Relaxed structures: In0.1875Al0.8125As/InP on InP(110)

Each layer is strained to the substrate's lattice, and an alloy is one quasirandom cell.

A superlattice of the two layers (Al26As32In38P32), relaxed in r2SCAN:
128
Lattice="8.3226 0 0 0 11.77 0 0 0 32.6551" pbc="T T T"
In 0 0.028 1.025
Al 4.161 0.036 1.036
In 0 5.924 1.028
In 4.161 5.922 1.022
As 2.08 4.341 1.089
As 6.242 4.341 1.089
As 2.182 10.319 1.091
As 6.14 10.319 1.091
As 4.161 1.535 3.04
As 0 1.617 3.128
Al 2.095 2.971 3.109
Al 6.228 2.971 3.109
As 0 7.532 3.118
As 4.161 7.506 3.129
Al 2.096 8.907 3.104
Al 6.227 8.907 3.104
Al 0 0.065 5.032
Al 4.161 0.058 5.029
Al 4.161 5.946 5.032
Al 0 5.959 5.032
As 2.09 4.526 5.051
As 6.232 4.526 5.051
As 2.079 10.431 5.052
As 6.243 10.431 5.052
As 0 1.617 6.932
As 0 7.529 6.943
As 4.161 7.504 6.933
As 4.161 1.534 7.014
Al 2.094 2.974 6.996
Al 6.228 2.974 6.996
Al 2.096 8.909 7.002
Al 6.227 8.909 7.002
In 0 0.043 9.042
Al 4.161 0.052 9.023
As 2.081 4.323 9.045
As 6.242 4.323 9.045
In 0 5.934 9.039
In 4.161 5.933 9.045
As 2.182 10.303 9.043
As 6.141 10.303 9.043
As 4.161 1.527 11.031
Al 2.095 2.97 11.091
Al 6.227 2.97 11.091
As 0 7.542 11.126
Al 2.097 8.918 11.091
Al 6.225 8.918 11.091
As 0 1.613 11.155
As 4.161 7.51 11.153
Al 4.161 0.066 13.021
As 2.085 4.533 13.03
As 6.237 4.533 13.03
Al 0 5.961 13.022
Al 0 0.069 13.061
Al 4.161 5.953 13.051
As 2.08 10.427 13.058
As 6.243 10.427 13.058
As 4.161 1.618 14.936
As 0 1.616 14.973
Al 2.08 3.008 14.997
Al 6.243 3.008 14.997
As 0 7.486 14.958
As 4.161 7.493 14.971
Al 2.08 8.883 15.005
Al 6.243 8.883 15.005
P 2.082 4.328 16.959
P 6.241 4.328 16.959
In 0 5.825 17.015
In 4.161 5.827 17.021
P 2.08 10.214 16.959
P 6.242 10.214 16.959
In 0 11.713 17.019
In 4.161 11.716 16.999
P 0 1.395 19.106
P 4.161 1.391 19.097
In 2.081 2.87 19.066
In 6.241 2.87 19.066
P 0 7.279 19.104
P 4.161 7.28 19.107
In 2.081 8.757 19.067
In 6.242 8.757 19.067
P 2.081 4.335 21.158
P 6.242 4.335 21.158
In 0 5.811 21.183
In 4.161 5.81 21.182
P 2.081 10.222 21.158
P 6.242 10.222 21.158
In 0 11.696 21.182
In 4.161 11.697 21.183
In 2.082 2.869 23.248
In 6.241 2.869 23.248
In 2.081 8.757 23.248
In 6.242 8.757 23.248
P 0 1.399 23.257
P 4.161 1.394 23.268
P 0 7.284 23.262
P 4.161 7.285 23.257
P 2.082 4.34 25.333
P 6.241 4.34 25.333
In 0 5.811 25.342
In 4.161 5.813 25.334
P 2.081 10.226 25.335
P 6.242 10.226 25.335
In 0 11.699 25.336
In 4.161 11.701 25.36
P 0 1.407 27.41
In 2.081 2.877 27.421
In 6.242 2.877 27.421
P 0 7.272 27.431
P 4.161 7.281 27.415
In 2.08 8.75 27.415
In 6.243 8.75 27.415
P 4.161 1.403 27.45
P 2.086 4.334 29.517
P 6.237 4.334 29.517
In 0 5.812 29.525
In 4.161 5.811 29.495
P 2.081 10.234 29.487
P 6.242 10.234 29.487
In 0 11.698 29.481
In 4.161 11.698 29.536
P 0 1.404 31.548
In 2.1 2.841 31.585
In 6.223 2.841 31.585
P 0 7.336 31.575
P 4.161 7.305 31.552
In 2.096 8.794 31.583
In 6.227 8.794 31.583
P 4.161 1.321 31.687
